Relaxed structures: P6422 TaSi2(10-11) on Fm-3m Cu(100)

2 cells of TaSi2(10-11) on 11 of Cu(100), with [2-1-1-3] along [01-2]; the film is strained by −0.3% and −4.9% in the plane and +1.1% along its normal. The learned potential PET-MAD placed the film on the substrate, for up to three pairs of terminations. DFT then relaxed up to 6 Å on each side of the interface, with the rest of the substrate held and the rest of the film rigid, and the same atoms of each slab alone.

The strained slab of P6422 TaSi2(10-11) alone (48 Si and 24 Ta atoms), relaxed in r2SCAN+rVV10:
72
Lattice="2.5239 7.5718 0 -7.5718 5.0479 0 0 0 26.88" pbc="T T F"
Si -1.82 3.872 6.676
Si -5.606 6.396 6.676
Si 0.059 8.41 7.15
Si -3.727 10.934 7.15
Ta -1.522 6.413 7.268
Ta -5.307 8.937 7.268
Ta -0.309 2.026 7.808
Ta -4.095 4.55 7.808
Si -0.085 4.52 8.253
Si -3.87 7.043 8.254
Ta 1.486 6.537 8.372
Ta -2.3 9.061 8.372
Si -2.609 2.717 8.806
Si -6.395 5.241 8.806
Si -2.262 5.143 9.481
Si -6.048 7.667 9.481
Si -0.795 7.183 9.579
Si -4.581 9.707 9.579
Si -1.173 0.789 10.158
Si -4.959 3.313 10.158
Si 0.613 5.399 10.637
Si -3.172 7.923 10.637
Ta -0.844 3.273 10.679
Ta -4.63 5.797 10.679
Ta -0.944 9.055 11.307
Ta -4.73 11.579 11.307
Si -3.198 3.947 11.909
Ta -1.675 6.023 11.871
Si -6.984 6.471 11.909
Ta -5.461 8.547 11.871
Si 0.563 7.22 12.42
Si -3.223 9.744 12.42
Si -1.634 2.067 13.016
Si -5.42 4.591 13.016
Si -0.164 4.121 13.082
Si -3.95 6.645 13.082
Si -1.794 7.833 13.705
Si -5.579 10.357 13.705
Ta -0.191 0.227 14.245
Ta -3.977 2.751 14.245
Si -2.521 4.876 14.187
Si -6.307 7.4 14.187
Ta -0.298 5.998 14.818
Ta -4.084 8.522 14.818
Ta -1.01 2.973 15.385
Ta -4.796 5.497 15.385
Si -0.03 8.468 15.415
Si -3.816 10.992 15.415
Si 1.205 4.163 15.947
Si -2.581 6.686 15.947
Si 1.546 6.582 16.512
Si -2.24 9.106 16.512
Si -3.284 3.591 16.607
Si -7.07 6.115 16.607
Si -1.143 4.752 17.253
Si -4.929 7.276 17.253
Si -1.825 1.813 17.703
Si -5.611 4.337 17.703
Ta -0.784 7.29 17.672
Ta -4.57 9.814 17.672
Ta 0.416 2.949 18.399
Ta -3.37 5.473 18.399
Si 0.556 5.462 18.803
Si -3.23 7.986 18.803
Ta 2.154 7.449 18.866
Ta -1.632 9.973 18.866
Si -1.905 3.488 19.508
Si -5.691 6.012 19.508
Si 0.076 8.416 20.082
Si -3.71 10.94 20.082
Si -1.779 6.846 20.175
Si -5.565 9.37 20.175

The interface (77 Cu, 48 Si and 24 Ta atoms), relaxed in r2SCAN+rVV10:
149
Lattice="2.5239 7.5718 0 -7.5718 5.0479 0 0 0 40.32" pbc="T T F"
Cu -2.524 2.523 7.401
Cu 0 2.523 7.401
Cu -5.048 5.047 7.401
Cu -2.524 5.047 7.401
Cu 0 5.047 7.401
Cu -5.048 7.571 7.401
Cu -2.524 7.57 7.401
Cu 0 7.57 7.401
Cu 2.524 7.571 7.401
Cu -5.048 10.095 7.401
Cu -2.524 10.095 7.401
Cu -1.263 1.261 9.119
Cu -3.787 3.784 9.119
Cu -1.263 3.784 9.119
Cu 1.261 3.784 9.119
Cu -6.311 6.308 9.119
Cu -3.787 6.308 9.119
Cu -1.263 6.308 9.119
Cu 1.261 6.308 9.119
Cu -3.787 8.832 9.119
Cu -1.263 8.832 9.119
Cu -3.787 11.356 9.119
Cu 0.001 0.001 10.897
Cu -2.523 2.525 10.897
Cu 0.001 2.525 10.897
Cu -5.047 5.049 10.897
Cu -2.523 5.049 10.897
Cu 0.001 5.049 10.897
Cu -5.047 7.573 10.897
Cu -2.523 7.573 10.897
Cu 0.001 7.573 10.897
Cu -5.047 10.097 10.897
Cu -2.523 10.097 10.897
Cu -1.262 1.262 12.651
Cu -3.786 3.786 12.651
Cu -1.262 3.786 12.651
Cu 1.262 3.786 12.651
Cu -6.31 6.31 12.651
Cu -3.786 6.31 12.651
Cu -1.262 6.31 12.651
Cu 1.262 6.31 12.651
Cu -3.786 8.834 12.651
Cu -1.262 8.834 12.651
Cu -3.786 11.358 12.651
Cu -0.019 2.544 14.445
Cu -2.522 5.033 14.436
Cu 0.006 5.042 14.448
Cu -5.013 5.053 14.416
Cu -2.541 7.524 14.416
Cu -5.068 7.566 14.388
Cu 0.05 7.559 14.429
Cu -2.518 10.101 14.439
Cu -0.005 0.024 14.471
Cu -2.472 2.54 14.458
Cu -5.068 10.126 14.461
Cu -1.208 8.791 16.033
Cu -6.27 6.353 16.109
Cu -3.858 8.722 16.104
Cu 1.212 3.814 16.25
Cu -3.744 3.855 16.235
Cu -1.271 6.259 16.16
Cu -3.722 11.375 16.176
Cu -1.215 3.794 16.327
Cu -3.817 6.268 16.348
Cu 1.267 6.403 16.298
Cu -1.212 1.315 16.432
Cu -2.47 9.813 17.693
Cu -4.94 9.994 17.89
Cu -2.712 2.651 18.021
Cu -7.112 5.173 17.964
Cu -0.857 7.589 18.074
Cu -2.163 5.098 18.174
Cu 0.228 5.333 18.218
Cu -5.677 7.441 18.186
Cu -3.322 7.645 18.292
Cu -0.439 3.019 18.784
Cu -4.497 5.341 18.756
Si 1.019 8.522 18.922
Si -3.411 11.11 19.209
Si -6.01 9.127 19.795
Si -2.093 6.675 19.913
Si -6.645 6.226 20.136
Si -2.85 3.795 20.161
Ta 1.918 6.614 20.336
Ta -1.754 9.225 20.29
Ta -0.637 4.819 20.94
Ta -4.439 7.308 20.904
Ta -1.377 1.855 21.418
Si -4.144 9.802 21.427
Ta -5.148 4.356 21.475
Si -0.356 7.319 21.496
Si 0.862 2.969 21.994
Si -2.922 5.511 22.012
Si -3.642 2.45 22.636
Si -7.449 4.97 22.633
Si 1.206 5.419 22.621
Si -2.58 7.967 22.584
Si -1.486 3.622 23.292
Si -5.279 6.145 23.296
Ta -1.143 6.109 23.82
Si 0.306 8.243 23.758
Ta -4.929 8.617 23.811
Si -3.489 10.758 23.752
Ta 0 1.78 24.415
Ta -3.788 4.301 24.418
Si 0.271 4.247 25.031
Ta 1.802 6.324 24.975
Si -3.515 6.771 25.031
Ta -1.983 8.848 24.975
Si -2.272 2.482 25.532
Si -6.058 5.006 25.532
Si -1.946 4.901 26.128
Si -5.732 7.425 26.128
Si -0.476 6.956 26.194
Si -4.262 9.48 26.194
Si -0.844 0.572 26.817
Si -4.629 3.096 26.817
Si 0.953 5.186 27.298
Si -2.833 7.71 27.298
Ta -0.503 3.062 27.356
Ta -4.289 5.585 27.356
Ta -0.603 8.837 27.916
Ta -4.389 11.361 27.916
Si -2.873 3.718 28.509
Ta -1.324 5.826 28.49
Si -6.659 6.242 28.509
Ta -5.11 8.35 28.49
Si 0.913 6.999 29.069
Si -2.873 9.523 29.069
Si -1.291 1.835 29.634
Si -5.077 4.359 29.634
Si 0.192 3.924 29.693
Si -3.594 6.448 29.693
Si -1.432 7.637 30.381
Si -5.218 10.161 30.381
Si -2.172 4.662 30.673
Si -5.958 7.186 30.673
Ta -3.595 2.557 30.843
Ta -7.381 5.081 30.843
Ta 0.04 5.765 31.45
Ta -3.746 8.289 31.45
Ta -0.689 2.761 31.934
Ta -4.474 5.285 31.934
Si 0.423 8.213 32.059
Si -3.363 10.737 32.059
Si -2.138 6.67 32.614
Si -5.924 9.194 32.614
Si -2.367 4.297 33.037
Si -6.153 6.821 33.037

The strained slab of P6422 TaSi2(10-11) alone (48 Si and 24 Ta atoms), relaxed in r2SCAN+rVV10:
72
Lattice="2.5239 7.5718 0 -7.5718 5.0479 0 0 0 26.88" pbc="T T F"
Si -0.132 7.519 6.471
Si -3.919 10.041 6.471
Si -2.264 6.513 6.962
Si -6.051 9.036 6.962
Si -2.744 3.655 7.505
Si -6.53 6.179 7.505
Ta 1.978 6.705 7.626
Ta -1.808 9.229 7.626
Ta -0.579 4.899 8.11
Ta -4.364 7.423 8.11
Ta -1.303 1.775 8.72
Ta -5.089 4.299 8.72
Si -0.378 7.345 8.857
Si -4.164 9.87 8.857
Si 0.879 3.01 9.214
Si -2.906 5.535 9.214
Si -3.586 2.453 9.936
Si -7.372 4.977 9.936
Si 1.226 5.452 9.861
Si -2.56 7.976 9.861
Si -1.444 3.631 10.504
Si -5.23 6.155 10.504
Ta -1.138 6.112 11.079
Si 0.352 8.25 11.062
Ta -4.923 8.636 11.079
Si -3.434 10.774 11.062
Ta 0.048 1.803 11.667
Ta -3.738 4.327 11.667
Ta 1.839 6.338 12.241
Ta -1.947 8.862 12.241
Si 0.307 4.262 12.297
Si -3.479 6.786 12.297
Si -2.236 2.497 12.798
Si -6.022 5.021 12.798
Si -1.91 4.915 13.394
Si -5.696 7.439 13.394
Si -0.44 6.97 13.46
Si -4.226 9.494 13.46
Si -0.807 0.586 14.083
Si -4.593 3.11 14.083
Ta -0.467 3.076 14.622
Si 0.989 5.2 14.564
Ta -4.253 5.6 14.622
Si -2.797 7.724 14.564
Ta -0.567 8.851 15.182
Ta -4.353 11.375 15.182
Si -2.837 3.732 15.774
Ta -1.288 5.84 15.756
Si -6.623 6.256 15.774
Ta -5.074 8.364 15.756
Si 0.949 7.013 16.335
Si -2.837 9.537 16.335
Si -1.255 1.849 16.9
Si -5.041 4.373 16.9
Si 0.228 3.938 16.959
Si -3.558 6.462 16.959
Si -1.396 7.651 17.647
Si -5.181 10.175 17.647
Si -2.136 4.676 17.939
Si -5.922 7.2 17.939
Ta -3.559 2.571 18.109
Ta -7.345 5.095 18.109
Ta 0.076 5.779 18.716
Ta -3.71 8.303 18.716
Ta -0.653 2.775 19.2
Ta -4.438 5.299 19.2
Si 0.459 8.227 19.325
Si -3.327 10.751 19.325
Si -2.102 6.684 19.88
Si -5.888 9.208 19.88
Si -2.331 4.311 20.302
Si -6.117 6.835 20.302

The interface (77 Cu, 48 Si and 24 Ta atoms), relaxed in r2SCAN+rVV10:
149
Lattice="2.5239 7.5718 0 -7.5718 5.0479 0 0 0 38.4" pbc="T T F"
Cu -2.524 2.523 6.503
Cu 0 2.523 6.503
Cu -5.048 5.047 6.503
Cu -2.524 5.047 6.503
Cu 0 5.047 6.503
Cu -5.048 7.571 6.503
Cu -2.524 7.57 6.503
Cu 0 7.57 6.503
Cu 2.524 7.571 6.503
Cu -5.048 10.095 6.503
Cu -2.524 10.095 6.503
Cu -1.263 1.261 8.221
Cu -3.787 3.784 8.221
Cu -1.263 3.784 8.221
Cu 1.261 3.784 8.221
Cu -6.311 6.308 8.221
Cu -3.787 6.308 8.221
Cu -1.263 6.308 8.221
Cu 1.261 6.308 8.221
Cu -3.787 8.832 8.221
Cu -1.263 8.832 8.221
Cu -3.787 11.356 8.221
Cu 0.001 0.001 9.998
Cu -2.523 2.525 9.998
Cu 0.001 2.525 9.998
Cu -5.047 5.049 9.998
Cu -2.523 5.049 9.998
Cu 0.001 5.049 9.998
Cu -5.047 7.573 9.998
Cu -2.523 7.573 9.998
Cu 0.001 7.573 9.998
Cu -5.047 10.097 9.998
Cu -2.523 10.097 9.998
Cu -1.262 1.262 11.752
Cu -3.786 3.786 11.752
Cu -1.262 3.786 11.752
Cu 1.262 3.786 11.752
Cu -6.31 6.31 11.752
Cu -3.786 6.31 11.752
Cu -1.262 6.31 11.752
Cu 1.262 6.31 11.752
Cu -3.786 8.834 11.752
Cu -1.262 8.834 11.752
Cu -3.786 11.358 11.752
Cu -2.55 2.532 13.503
Cu 0.014 2.534 13.521
Cu -5.088 5.035 13.545
Cu -2.494 5.051 13.542
Cu 0.04 5.085 13.538
Cu 2.499 7.531 13.518
Cu -2.516 7.585 13.525
Cu -0.006 7.562 13.51
Cu -2.549 10.079 13.539
Cu -5.072 7.611 13.602
Cu -5.034 10.106 13.575
Cu -1.315 1.29 15.178
Cu -3.776 6.315 15.182
Cu -3.817 3.74 15.254
Cu -1.203 3.8 15.255
Cu -6.471 6.197 15.307
Cu -1.168 6.353 15.337
Cu -1.261 8.792 15.326
Cu 1.258 3.929 15.357
Cu -3.703 8.861 15.431
Cu -3.819 11.301 15.419
Cu 1.293 6.39 15.458
Cu -5.114 7.399 16.728
Cu -2.581 5.114 16.775
Cu -2.319 2.408 17.016
Cu -5.066 4.958 17.14
Cu 0.034 2.868 17.23
Cu -2.227 10.071 17.204
Cu 1.89 7.962 17.282
Cu -0.519 7.673 17.445
Cu 0.806 5.217 17.644
Cu -2.92 7.688 17.757
Cu -4.442 10.966 17.883
Si -6.484 6.293 18.532
Si -3.059 3.822 18.612
Si -1.403 5.771 18.575
Si -5.216 8.483 18.61
Si 0.896 6.992 19.266
Si -3.015 9.524 19.337
Si 0.034 4.032 19.625
Ta -1.394 1.934 19.722
Si -3.761 6.546 19.723
Ta -5.214 4.452 19.862
Ta -1.505 7.665 20.363
Ta -5.291 10.201 20.462
Si -3.732 2.563 20.938
Ta -2.218 4.673 20.936
Ta -6.019 7.2 20.945
Si -7.539 5.122 20.975
Si 0.005 5.845 21.485
Si -3.77 8.346 21.5
Si -0.724 2.761 22.113
Si 0.343 8.286 22.073
Si -3.428 10.796 22.109
Si -4.493 5.29 22.16
Si -2.34 6.473 22.769
Si -6.138 8.991 22.784
Si -3.076 3.506 23.255
Si -6.868 6.036 23.258
Ta 1.772 6.426 23.31
Ta -2.001 8.944 23.311
Ta -0.855 4.625 23.906
Ta -4.64 7.151 23.913
Ta -1.579 1.595 24.474
Ta -5.365 4.119 24.474
Si -0.587 7.091 24.53
Si -4.372 9.615 24.53
Si 0.656 2.802 25.03
Si -3.13 5.326 25.03
Si 0.982 5.221 25.627
Si -2.804 7.745 25.627
Si -1.334 9.799 25.693
Si -5.12 12.323 25.693
Si -1.702 3.415 26.315
Si -5.487 5.939 26.315
Ta -1.355 5.91 26.819
Si 0.107 8.032 26.787
Ta -5.141 8.434 26.819
Si -3.679 10.555 26.787
Ta -0.195 1.594 27.399
Ta -3.981 4.118 27.399
Si 0.074 4.06 28.026
Ta 1.609 6.135 27.987
Si -3.712 6.584 28.026
Ta -2.177 8.659 27.987
Si -2.478 2.261 28.543
Si -6.264 4.785 28.543
Si -2.156 4.682 29.098
Si -5.942 7.206 29.098
Si -0.665 6.741 29.172
Si -4.451 9.265 29.172
Si 1.49 7.925 29.908
Si -2.296 10.449 29.908
Ta -0.686 2.867 30.308
Ta -4.472 5.391 30.308
Si 0.755 4.968 30.374
Si -3.031 7.492 30.374
Ta -0.794 8.618 30.905
Ta -4.58 11.142 30.905
Ta -1.559 5.584 31.362
Ta -5.345 8.108 31.362
Si -2.967 3.484 31.549
Si -6.753 6.008 31.549
Si 0.681 6.746 32.031
Si -3.105 9.27 32.031

The strained slab of P6422 TaSi2(10-11) alone (48 Si and 24 Ta atoms), relaxed in r2SCAN+rVV10:
72
Lattice="2.5239 7.5718 0 -7.5718 5.0479 0 0 0 26.88" pbc="T T F"
Si -1.355 5.389 6.592
Si -5.141 7.914 6.592
Si -3.096 3.746 6.678
Si -6.882 6.27 6.678
Si 0.907 7.05 7.316
Si -2.879 9.574 7.316
Si 0.181 4.018 7.806
Si -3.605 6.542 7.806
Ta -1.472 2.027 7.913
Ta -5.257 4.551 7.913
Ta -1.422 7.687 8.425
Ta -5.208 10.211 8.425
Si 0.005 0.113 9.032
Si -3.781 2.637 9.032
Ta -2.213 4.699 9.122
Ta -5.999 7.222 9.122
Si 0.056 5.864 9.525
Si -3.73 8.389 9.525
Si 0.343 8.319 10.18
Si -3.443 10.843 10.18
Si -0.711 2.803 10.257
Si -4.497 5.327 10.257
Si -2.332 6.511 10.882
Si -6.118 9.035 10.882
Si -3.089 3.539 11.369
Si -6.875 6.063 11.369
Ta 1.76 6.462 11.426
Ta -2.026 8.986 11.426
Ta -0.853 4.668 12.017
Ta -4.639 7.191 12.017
Ta -1.586 1.63 12.59
Ta -5.372 4.154 12.59
Si -0.593 7.125 12.646
Si -4.379 9.649 12.646
Si 0.649 2.836 13.147
Si -3.137 5.36 13.147
Si 0.976 5.255 13.743
Si -2.81 7.779 13.743
Si -1.34 9.833 13.809
Si -5.126 12.357 13.809
Si -1.708 3.449 14.432
Si -5.494 5.973 14.432
Ta -1.362 5.944 14.935
Si 0.1 8.066 14.903
Ta -5.148 8.468 14.935
Si -3.686 10.59 14.903
Ta -0.202 1.628 15.515
Ta -3.988 4.152 15.515
Si 0.068 4.094 16.143
Ta 1.603 6.17 16.103
Si -3.718 6.618 16.143
Ta -2.183 8.694 16.103
Si -2.484 2.295 16.659
Si -6.27 4.819 16.659
Si -2.163 4.716 17.214
Si -5.949 7.24 17.214
Si -0.672 6.776 17.288
Si -4.458 9.3 17.288
Si 1.484 7.959 18.024
Si -2.302 10.483 18.024
Ta -0.692 2.901 18.424
Ta -4.478 5.425 18.424
Si 0.749 5.002 18.49
Si -3.037 7.526 18.49
Ta -0.8 8.653 19.022
Ta -4.586 11.177 19.022
Ta -1.565 5.618 19.479
Ta -5.351 8.142 19.479
Si -2.973 3.518 19.665
Si -6.759 6.042 19.665
Si 0.674 6.78 20.147
Si -3.112 9.304 20.147
